Relaxed point defects in SrAl2O4 (C2)

Each is one defect in a periodic cell, named by the atoms that it adds and removes. Nearby atoms may have rearranged, and its site needn't be the most stable one. Unless it was free, the lattice is the bulk crystal's, which may come from another functional.

One interstitial He atom (Al4HeO8Sr2), relaxed in r2SCAN with the lattice free:
15
Lattice="0.0005 -5.1132 0.0372 0.5407 0.0607 -8.5863 5.0144 7.7305 -8.6488" pbc="T T T"
Sr 5.378 2.584 -15.164
Al 3.697 0.001 -13.45
O 5.162 4.221 -13.072
O 3.505 1.448 -12.487
O 1.976 -2.029 -10.838
Sr 4.951 2.535 -10.765
He 3.842 4.842 -10.763
Al 1.969 -2.413 -9.129
O 2.066 0.955 -9.016
O 4.944 5.958 -8.622
O 3.367 3.511 -8.469
Al 3.386 0.141 -8.192
O 3.172 0.543 -6.508
O 1.805 -1.181 -4.858
Al 1.592 -2.633 -3.912
